Relaxed structures from a DFT study of these cases:
- the reaction O-H* + Hf(MeCp)2Me2 → O-Hf(MeCp)Me2* + MeCpH (Hf(MeCp)2Me2 = dimethylbis(methylcyclopentadienyl)hafnium) on amorphous SiO2 with 4.1 OH per nm²
- the reaction O-H* + Hf(MeCp)2Me2 → O-Hf(MeCp)2Me* + CH4 (Hf(MeCp)2Me2 = dimethylbis(methylcyclopentadienyl)hafnium) on amorphous SiO2 with 4.1 OH per nm²
- dimethylbis(methylcyclopentadienyl)hafnium adsorbed on amorphous SiO2 with 4.1 OH per nm²

They can include metastable forms and reference structures, such as a clean host or a free molecule. Learned potentials proposed many of the starting structures, and made any amorphous part.

A slab (H12O60Si29), relaxed in r2SCAN+rVV10 with the first 34 atoms held:
101
Lattice="12.0481 0 0 -0.1842 12.0409 0 0 0 32.5" pbc="T T F"
H 6.495 8.504 6
H 1.397 2.37 6.221
H 5.891 4.253 6.189
H 11.44 11.547 6.236
O 0.269 11.591 6.618
O 0.771 2.226 6.933
O 8.161 3.645 7.092
H 10.633 4.226 7.212
Si 6.606 3.958 7.436
Si 6.571 8.685 7.449
Si 0.771 0.764 7.654
O 7.192 10.182 7.744
H 2.94 4.14 7.884
Si 9.444 3.98 8.027
O 5.941 2.668 8.148
O 7.549 7.546 8.092
O 5.076 8.57 8.086
O 2.237 0.405 8.21
O 6.488 5.182 8.481
O 9.145 0.083 8.704
O 11.695 0.874 8.784
O 9.067 5.368 8.81
O 3.884 10.753 8.875
O 9.703 2.679 8.951
Si 7.654 6.183 8.968
Si 7.948 10.878 9.001
Si 3.326 0.06 9.347
Si 10.2 1.178 9.301
Si 4.285 9.267 9.312
O 8.806 9.659 9.647
O 2.968 8.441 9.835
O 6.863 11.426 10.101
O 5.329 9.28 10.562
O 2.308 11.819 10.685
Si 3.01 4.297 9.331
O 3.007 5.892 9.46
O 4.472 1.164 9.661
Si 5.362 2.517 9.668
O 4.383 3.749 9.986
O 1.805 3.59 10.157
O 7.314 6.426 10.531
Si 2.848 7.02 10.576
O 6.523 2.623 10.815
O 10.335 1.088 10.903
Si 9.201 9.468 11.212
O 1.411 6.789 11.287
O 10.686 9.996 11.487
O 11.731 3.26 11.552
O 4.14 7.026 11.571
Si 1.299 3.313 11.675
O 8.998 7.959 11.713
Si 7.106 11.482 11.702
O 9.041 3.174 11.774
Si 10.452 2.354 11.918
Si 4.962 8.397 11.91
Si 7.609 2.438 12.005
Si 7.655 7.077 11.965
Si 2.011 0.286 12.14
O 7.94 0.859 12.067
O 8.19 10.366 12.106
O 1.959 1.918 12.219
O 0.328 11.799 12.364
O 6.41 7.999 12.495
O 1.687 4.575 12.644
O 5.859 11.29 12.714
Si 1.171 6.124 12.757
O 3.965 9.253 12.848
Si 11.442 10.568 12.793
O 7.937 6.022 13.143
O 11.71 6.172 13.345
O 0.27 9.324 13.323
O 2.76 11.62 13.268
O 10.706 1.812 13.407
O 7.146 2.765 13.533
O 1.973 7.171 13.724
O 10.384 11.2 13.881
Si 3.36 10.269 13.954
Si 1.171 8.45 14.361
H 7.977 10.271 14.374
Si 5.954 11.227 14.36
Si 10.334 0.673 14.482
Si 8.271 6.381 14.713
O 9.695 7.173 14.724
Si 7.4 1.807 14.828
O 7.134 10.218 14.841
O 6.253 0.685 14.931
O 8.784 0.961 14.863
Si 11.198 6.599 14.862
O 2.275 9.503 14.888
O 4.567 10.668 14.937
H 7 8.197 15.179
O 7.111 7.262 15.397
O 0.128 7.799 15.409
O 8.553 5.034 15.551
O 11.255 0.879 15.792
H 7.893 4.358 15.779
O 11.303 5.354 15.876
H 10.462 4.894 16.006
O 7.254 2.813 16.099
H 11.678 0.12 16.195
H 7.244 2.44 16.983

A slab (C13H28HfO60Si29), relaxed in r2SCAN+rVV10 with the first 34 atoms held:
131
Lattice="12.0481 0 0 -0.1842 12.0409 0 0 0 32.5" pbc="T T F"
H 6.495 8.504 6
H 1.397 2.37 6.221
H 5.891 4.253 6.189
H 11.44 11.547 6.236
O 0.269 11.591 6.618
O 0.771 2.226 6.933
O 8.161 3.645 7.092
H 10.633 4.226 7.212
Si 6.606 3.958 7.436
Si 6.571 8.685 7.449
Si 0.771 0.764 7.654
O 7.192 10.182 7.744
H 2.94 4.14 7.884
Si 9.444 3.98 8.027
O 5.941 2.668 8.148
O 7.549 7.546 8.092
O 5.076 8.57 8.086
O 2.237 0.405 8.21
O 6.488 5.182 8.481
O 9.145 0.083 8.704
O 11.695 0.874 8.784
O 9.067 5.368 8.81
O 3.884 10.753 8.875
O 9.703 2.679 8.951
Si 7.654 6.183 8.968
Si 7.948 10.878 9.001
Si 3.326 0.06 9.347
Si 10.2 1.178 9.301
Si 4.285 9.267 9.312
O 8.806 9.659 9.647
O 2.968 8.441 9.835
O 6.863 11.426 10.101
O 5.329 9.28 10.562
O 2.308 11.819 10.685
Si 3.016 4.293 9.33
O 3.01 5.889 9.455
O 4.47 1.164 9.661
Si 5.366 2.513 9.668
O 4.388 3.747 9.989
O 1.811 3.582 10.153
O 7.305 6.441 10.523
Si 2.852 7.017 10.569
O 6.531 2.604 10.807
O 10.334 1.093 10.906
Si 9.202 9.474 11.215
O 1.409 6.781 11.275
O 11.733 3.264 11.548
O 10.676 10.02 11.522
O 4.142 7.021 11.566
Si 1.301 3.311 11.67
O 9 7.963 11.713
Si 7.103 11.481 11.7
O 9.031 3.167 11.785
Si 10.448 2.362 11.922
Si 4.961 8.395 11.909
Si 7.594 2.434 12.024
Si 7.653 7.084 11.954
Si 2.011 0.281 12.144
O 7.928 0.852 12.099
O 8.185 10.364 12.104
O 1.96 1.916 12.227
O 0.332 11.8 12.403
O 6.407 7.994 12.502
O 1.705 4.574 12.635
Si 1.182 6.123 12.748
O 5.845 11.24 12.683
O 3.95 9.24 12.843
Si 11.392 10.613 12.844
O 7.944 6.002 13.102
O 2.771 11.621 13.271
O 10.72 1.843 13.416
O 11.726 6.132 13.352
O 0.179 9.358 13.425
O 7.089 2.791 13.52
O 1.955 7.205 13.7
O 10.324 11.288 13.899
Si 3.365 10.261 13.953
Si 5.977 11.194 14.325
Si 1.145 8.459 14.379
H 8 10.243 14.358
Si 10.279 0.762 14.531
H 4.354 4.104 14.624
Si 8.3 6.281 14.673
O 9.711 7.09 14.728
O 6.295 0.654 14.847
O 7.153 10.184 14.818
Si 7.314 1.902 14.889
Si 11.222 6.546 14.871
O 2.268 9.506 14.887
O 4.588 10.646 14.924
O 8.778 1.175 14.961
H 2.099 3.547 15.032
H 3.907 1.475 15.141
H 5.396 5.424 15.174
H 7.053 8.086 15.196
O 8.579 4.879 15.426
O 7.163 7.151 15.419
O 0.147 7.741 15.435
C 4.598 4.742 15.482
H 7.88 4.242 15.691
H 3.721 5.364 15.683
O 11.167 0.899 15.877
H 10.5 4.786 15.943
O 11.32 5.299 15.89
H 11.981 0.399 15.953
H 0.907 2.785 16.084
O 6.958 2.838 16.141
C 1.839 3.357 16.073
C 3.821 1.681 16.197
H 1.623 4.312 16.551
C 2.917 2.608 16.778
H 5.353 0.343 17.105
C 4.583 1.086 17.228
Hf 5.301 3.484 17.193
H 5.495 6.643 17.323
H 7.832 5.381 17.561
C 5.703 5.834 18.002
C 6.937 5.16 18.118
C 3.16 2.606 18.17
C 4.185 1.664 18.451
H 8.575 2.974 18.721
H 2.633 3.207 18.896
C 4.799 5.235 18.907
C 6.812 4.139 19.096
H 3.767 5.518 19.051
H 4.573 1.408 19.425
C 7.891 3.206 19.539
C 5.488 4.202 19.589
H 7.483 2.267 19.918
H 8.48 3.655 20.344
H 5.074 3.561 20.353

A slab (C13H28HfO60Si29), relaxed in r2SCAN+rVV10 with the first 34 atoms held:
131
Lattice="12.0481 0 0 -0.1842 12.0409 0 0 0 32.5" pbc="T T F"
H 6.495 8.504 6
H 1.397 2.37 6.221
H 5.891 4.253 6.189
H 11.44 11.547 6.236
O 0.269 11.59 6.618
O 0.771 2.226 6.933
O 8.161 3.645 7.092
H 10.634 4.226 7.212
Si 6.606 3.958 7.436
Si 6.571 8.685 7.449
Si 0.771 0.764 7.654
O 7.192 10.182 7.744
H 2.94 4.14 7.884
Si 9.444 3.98 8.027
O 5.941 2.668 8.148
O 7.549 7.546 8.092
O 5.076 8.57 8.086
O 2.237 0.405 8.21
O 6.488 5.182 8.481
O 9.145 0.083 8.704
O 11.695 0.874 8.784
O 9.067 5.368 8.81
O 3.884 10.753 8.875
O 9.703 2.679 8.951
Si 7.654 6.183 8.968
Si 7.948 10.878 9.001
Si 3.326 0.06 9.347
Si 10.2 1.178 9.301
Si 4.285 9.267 9.312
O 8.806 9.659 9.647
O 2.968 8.441 9.835
O 6.863 11.426 10.101
O 5.329 9.28 10.562
O 2.308 11.819 10.685
Si 3.02 4.297 9.329
O 3.028 5.894 9.448
O 4.471 1.163 9.662
Si 5.366 2.514 9.669
O 4.388 3.747 9.99
O 1.813 3.597 10.156
O 7.314 6.431 10.528
Si 2.849 7.016 10.565
O 6.529 2.614 10.809
O 10.336 1.096 10.905
O 1.399 6.771 11.25
Si 9.194 9.472 11.217
O 11.731 3.274 11.532
O 10.669 10.021 11.51
O 4.132 7.024 11.574
Si 1.298 3.319 11.669
O 8.999 7.961 11.718
Si 7.1 11.484 11.702
O 9.034 3.173 11.787
Si 10.453 2.369 11.913
Si 4.963 8.393 11.909
Si 7.599 2.435 12.019
Si 7.659 7.072 11.964
Si 2.007 0.288 12.138
O 7.937 0.856 12.077
O 8.173 10.358 12.107
O 1.955 1.922 12.219
O 0.325 11.808 12.379
O 6.406 7.982 12.499
O 1.688 4.582 12.642
Si 1.155 6.13 12.728
O 5.844 11.278 12.699
Si 11.401 10.611 12.824
O 3.966 9.247 12.85
O 7.948 5.997 13.122
O 11.698 6.159 13.326
O 2.755 11.619 13.27
O 10.741 1.847 13.405
O 0.197 9.359 13.39
O 7.095 2.781 13.522
O 1.942 7.21 13.671
O 10.346 11.279 13.887
Si 3.355 10.263 13.95
Si 5.95 11.232 14.343
Si 1.138 8.461 14.363
H 7.988 10.305 14.425
Si 10.295 0.751 14.501
H 4.527 3.003 14.716
Si 8.275 6.301 14.704
O 9.693 7.104 14.749
O 7.123 10.223 14.844
O 6.24 0.691 14.889
O 8.757 1.063 14.865
Si 7.343 1.875 14.875
Si 11.205 6.552 14.858
O 2.266 9.497 14.882
O 4.561 10.673 14.934
H 4.495 5.711 15.155
H 7.002 8.112 15.164
O 7.105 7.177 15.385
O 0.137 7.747 15.415
O 8.552 4.931 15.503
H 2.787 5.804 15.582
C 4.127 3.004 15.721
H 7.883 4.276 15.791
O 11.336 5.287 15.848
O 11.121 0.93 15.878
H 0.03 0.984 15.86
H 10.501 4.81 15.969
C 3.78 5.561 15.965
H 4.022 0.828 16.223
O 7.115 2.784 16.166
C 3.854 1.855 16.512
C 3.785 4.156 16.46
H 4.01 6.273 16.758
H 6.136 5.7 17.123
H 7.246 11.689 17.269
H 8.835 0.704 17.481
C 3.323 2.304 17.743
Hf 5.736 2.97 17.664
C 3.312 3.715 17.726
C 8.016 0.208 18
C 6.214 5.118 18.044
H 7.24 5.228 18.41
H 2.975 4.362 18.523
H 3.012 1.676 18.563
H 8.272 11.518 18.684
C 7.186 1.18 18.766
H 5.559 5.601 18.777
H 5.227 0.144 18.951
H 8.582 2.876 19.083
C 5.842 1.003 19.178
C 7.616 2.429 19.269
C 5.469 2.119 19.978
C 6.567 2.998 20.031
H 4.513 2.269 20.455
H 6.596 3.95 20.537

A slab (H12O60Si29), relaxed in r2SCAN+rVV10 with the first 34 atoms held:
101
Lattice="12.0481 0 0 -0.1842 12.0409 0 0 0 32.5" pbc="T T F"
H 6.495 8.504 6
H 1.397 2.37 6.221
H 5.891 4.253 6.189
H 11.44 11.547 6.236
O 0.269 11.59 6.618
O 0.771 2.226 6.933
O 8.161 3.645 7.092
H 10.634 4.226 7.212
Si 6.606 3.958 7.436
Si 6.571 8.685 7.449
Si 0.771 0.764 7.654
O 7.192 10.182 7.744
H 2.94 4.14 7.884
Si 9.444 3.98 8.027
O 5.941 2.668 8.148
O 7.549 7.546 8.092
O 5.076 8.57 8.086
O 2.237 0.405 8.21
O 6.488 5.182 8.481
O 9.145 0.083 8.704
O 11.695 0.874 8.784
O 9.067 5.368 8.81
O 3.884 10.753 8.875
O 9.703 2.679 8.951
Si 7.654 6.183 8.968
Si 7.948 10.878 9
Si 3.326 0.06 9.346
Si 10.2 1.178 9.301
Si 4.285 9.267 9.312
O 8.806 9.659 9.647
O 2.968 8.441 9.835
O 6.863 11.426 10.101
O 5.329 9.28 10.562
O 2.308 11.819 10.685
Si 3.015 4.297 9.329
O 3.023 5.893 9.459
O 4.47 1.163 9.657
Si 5.362 2.513 9.664
O 4.381 3.743 9.989
O 1.801 3.607 10.155
O 7.309 6.461 10.518
Si 2.858 7.021 10.57
O 6.533 2.614 10.787
O 10.351 1.101 10.901
Si 9.18 9.48 11.222
O 1.411 6.794 11.272
O 11.723 3.292 11.546
O 10.655 10.026 11.508
O 4.134 7.033 11.584
Si 1.291 3.318 11.668
O 9.003 7.968 11.745
Si 7.088 11.501 11.708
O 9.032 3.176 11.754
Si 10.447 2.373 11.913
Si 4.975 8.398 11.92
O 7.959 0.864 12.05
Si 7.6 2.438 11.996
Si 7.669 7.068 11.961
Si 2 0.289 12.135
O 8.142 10.35 12.107
O 1.948 1.924 12.21
O 0.316 11.812 12.361
O 6.405 7.939 12.528
O 1.689 4.581 12.648
Si 1.172 6.13 12.733
O 5.84 11.344 12.721
Si 11.397 10.619 12.815
O 3.994 9.253 12.874
O 7.99 5.913 13.028
O 11.706 6.155 13.33
O 2.745 11.615 13.257
O 10.743 1.831 13.394
O 0.209 9.359 13.36
O 7.066 2.797 13.479
O 1.933 7.186 13.725
O 10.333 11.262 13.882
Si 3.372 10.288 13.959
H 7.934 10.308 14.337
Si 1.14 8.484 14.354
Si 5.944 11.327 14.38
Si 10.27 0.742 14.479
Si 8.582 5.63 14.502
O 9.289 4.176 14.557
O 8.728 1.048 14.829
O 6.203 0.79 14.926
Si 7.348 1.931 14.857
Si 11.281 6.513 14.88
O 9.69 6.768 14.893
O 2.275 9.501 14.876
O 7.136 10.354 14.873
O 4.555 10.73 14.944
H 10.055 4.091 15.142
O 0.092 7.801 15.403
O 7.375 5.608 15.596
H 6.691 6.28 15.566
O 11.223 0.973 15.769
O 11.534 5.23 15.856
H 7.212 3.802 16.08
H 0.374 4.996 16.132
O 7.206 2.839 16.168
H 11.002 0.534 16.591

A slab (C8H24HfO60Si29), relaxed in r2SCAN+rVV10 with the first 34 atoms held:
122
Lattice="12.0481 0 0 -0.1842 12.0409 0 0 0 32.5" pbc="T T F"
H 6.495 8.504 6
H 1.397 2.37 6.221
H 5.891 4.253 6.189
H 11.44 11.547 6.236
O 0.269 11.59 6.618
O 0.771 2.226 6.933
O 8.161 3.645 7.092
H 10.634 4.226 7.212
Si 6.606 3.958 7.436
Si 6.571 8.685 7.449
Si 0.771 0.764 7.654
O 7.192 10.182 7.744
H 2.94 4.14 7.884
Si 9.444 3.98 8.027
O 5.941 2.668 8.148
O 7.549 7.546 8.092
O 5.076 8.57 8.086
O 2.237 0.405 8.21
O 6.488 5.182 8.481
O 9.145 0.083 8.704
O 11.695 0.874 8.784
O 9.067 5.368 8.81
O 3.884 10.753 8.875
O 9.703 2.679 8.951
Si 7.654 6.183 8.968
Si 7.948 10.878 9
Si 3.326 0.06 9.346
Si 10.2 1.178 9.301
Si 4.285 9.267 9.312
O 8.806 9.659 9.647
O 2.968 8.441 9.835
O 6.863 11.426 10.101
O 5.329 9.28 10.562
O 2.308 11.819 10.685
Si 3.013 4.298 9.33
O 3.025 5.895 9.46
O 4.471 1.162 9.657
Si 5.361 2.513 9.662
O 4.378 3.741 9.99
O 1.797 3.615 10.158
O 7.322 6.449 10.528
Si 2.857 7.022 10.571
O 6.538 2.617 10.779
O 10.349 1.098 10.901
Si 9.175 9.472 11.222
O 1.41 6.796 11.272
O 10.654 10.013 11.498
O 11.722 3.286 11.554
O 4.131 7.035 11.587
Si 1.289 3.324 11.671
Si 7.09 11.506 11.703
O 9.039 3.176 11.758
O 8.996 7.965 11.756
Si 10.449 2.364 11.92
Si 4.975 8.398 11.92
O 7.963 0.868 12.046
Si 7.604 2.443 11.987
Si 7.665 7.058 11.981
Si 1.993 0.296 12.128
O 8.139 10.351 12.109
O 1.95 1.93 12.209
O 0.309 11.816 12.336
O 6.405 7.948 12.526
O 1.68 4.585 12.653
Si 1.168 6.135 12.735
O 5.83 11.365 12.705
Si 11.407 10.612 12.794
O 3.995 9.261 12.872
O 7.974 5.929 13.077
O 11.698 6.175 13.326
O 0.234 9.362 13.335
O 2.73 11.622 13.255
O 10.74 1.814 13.401
O 7.063 2.8 13.468
O 1.935 7.188 13.726
Si 3.363 10.297 13.948
O 10.35 11.248 13.864
H 7.862 10.24 14.216
Si 1.144 8.489 14.349
Si 5.932 11.349 14.361
Si 10.262 0.708 14.478
O 9.253 4.2 14.605
Si 8.538 5.669 14.573
O 8.724 1.047 14.809
Si 7.348 1.926 14.833
O 7.139 10.385 14.837
O 6.189 0.805 14.924
Si 11.281 6.528 14.879
O 9.693 6.782 14.929
O 2.282 9.502 14.876
O 4.544 10.756 14.929
H 10.08 4.146 15.103
O 0.091 7.819 15.398
O 7.365 5.716 15.668
H 3.726 6.014 15.679
O 11.163 0.806 15.82
O 11.57 5.237 15.841
H 5.355 8.896 16.042
H 7.552 3.724 16.093
H 4.31 4.386 16.061
H 0.431 5.008 16.051
O 7.21 2.825 16.155
C 4.159 5.393 16.473
H 10.774 1.229 16.586
H 7.875 8.661 16.897
H 2.889 7.9 17.029
C 5.658 8.516 17.004
Hf 6.133 6.116 17.161
H 3.423 5.319 17.28
C 6.993 8.401 17.463
C 3.291 8.141 18.013
C 4.782 8.072 18.03
H 2.957 9.152 18.259
H 6.46 3.659 18.357
C 6.707 4.663 18.719
H 2.852 7.457 18.74
C 6.953 7.849 18.763
H 7.788 4.677 18.909
C 5.594 7.649 19.108
H 7.804 7.602 19.379
H 6.217 4.808 19.685
H 5.235 7.228 20.036

A slab (C8H24HfO60Si29), relaxed in r2SCAN+rVV10 with the first 34 atoms held:
122
Lattice="12.0481 0 0 -0.1842 12.0409 0 0 0 32.5" pbc="T T F"
H 6.495 8.504 6
H 1.397 2.37 6.221
H 5.891 4.253 6.189
H 11.44 11.547 6.236
O 0.269 11.59 6.618
O 0.771 2.226 6.933
O 8.161 3.645 7.092
H 10.634 4.226 7.212
Si 6.606 3.958 7.436
Si 6.571 8.685 7.449
Si 0.771 0.764 7.654
O 7.192 10.182 7.744
H 2.94 4.14 7.884
Si 9.444 3.98 8.027
O 5.941 2.668 8.148
O 7.549 7.546 8.092
O 5.076 8.57 8.086
O 2.237 0.405 8.21
O 6.488 5.182 8.481
O 9.145 0.083 8.704
O 11.695 0.874 8.784
O 9.067 5.368 8.81
O 3.884 10.753 8.875
O 9.703 2.679 8.951
Si 7.654 6.183 8.968
Si 7.948 10.878 9
Si 3.326 0.06 9.346
Si 10.2 1.178 9.301
Si 4.285 9.267 9.312
O 8.806 9.659 9.647
O 2.968 8.441 9.835
O 6.863 11.426 10.101
O 5.329 9.28 10.562
O 2.308 11.819 10.685
Si 3.015 4.298 9.33
O 3.031 5.894 9.461
O 4.472 1.161 9.657
Si 5.362 2.512 9.663
O 4.378 3.739 9.991
O 1.797 3.614 10.157
O 7.314 6.459 10.521
Si 2.86 7.022 10.571
O 6.536 2.612 10.784
O 10.354 1.098 10.901
Si 9.176 9.476 11.222
O 1.411 6.79 11.268
O 10.652 10.026 11.495
O 11.725 3.287 11.562
O 4.13 7.038 11.591
Si 1.292 3.321 11.671
Si 7.088 11.506 11.705
O 9.038 3.171 11.753
O 9 7.967 11.753
Si 10.45 2.363 11.922
Si 4.975 8.401 11.924
Si 7.605 2.439 11.991
Si 7.666 7.062 11.97
Si 2.003 0.293 12.134
O 7.965 0.865 12.051
O 8.135 10.347 12.111
O 1.952 1.927 12.21
O 0.322 11.806 12.355
O 6.408 7.947 12.527
O 1.694 4.583 12.651
Si 1.176 6.132 12.732
O 5.832 11.367 12.713
Si 11.406 10.608 12.799
O 3.998 9.272 12.87
O 7.988 5.912 13.04
O 11.711 6.153 13.332
O 0.212 9.341 13.333
O 2.753 11.631 13.256
O 10.741 1.803 13.399
O 7.068 2.798 13.475
O 1.936 7.191 13.72
O 10.348 11.244 13.87
Si 3.369 10.298 13.958
H 7.852 10.235 14.205
Si 1.145 8.489 14.346
Si 5.933 11.348 14.368
Si 10.265 0.706 14.483
O 9.334 4.184 14.493
Si 8.584 5.627 14.515
O 8.731 1.049 14.831
Si 7.358 1.934 14.848
O 7.14 10.378 14.839
O 6.204 0.803 14.939
Si 11.288 6.52 14.878
O 9.698 6.771 14.905
O 2.259 9.527 14.867
O 4.549 10.755 14.945
H 10.093 4.095 15.084
H 5.086 8.15 15.191
H 4.218 6.624 15.378
O 0.097 7.809 15.4
O 7.409 5.645 15.616
O 11.175 0.815 15.819
O 11.557 5.245 15.869
C 4.707 7.437 15.932
H 7.289 3.816 16.032
H 0.409 5.036 16.125
O 7.253 2.855 16.156
H 3.946 7.96 16.517
H 8.484 8.818 16.477
H 10.763 1.186 16.6
Hf 6.412 6.601 17.026
C 7.968 8.473 17.36
H 6.116 9.706 17.353
H 4.96 4.332 17.486
C 6.716 8.943 17.823
H 9.313 6.878 18.147
C 5.499 4.975 18.196
C 8.398 7.447 18.238
H 6.199 4.329 18.733
H 4.77 5.344 18.927
C 6.383 8.206 18.984
C 7.421 7.281 19.255
H 5.474 8.309 19.561
H 8.113 5.488 20.213
C 7.515 6.372 20.435
H 6.53 6.04 20.764
H 7.99 6.889 21.274
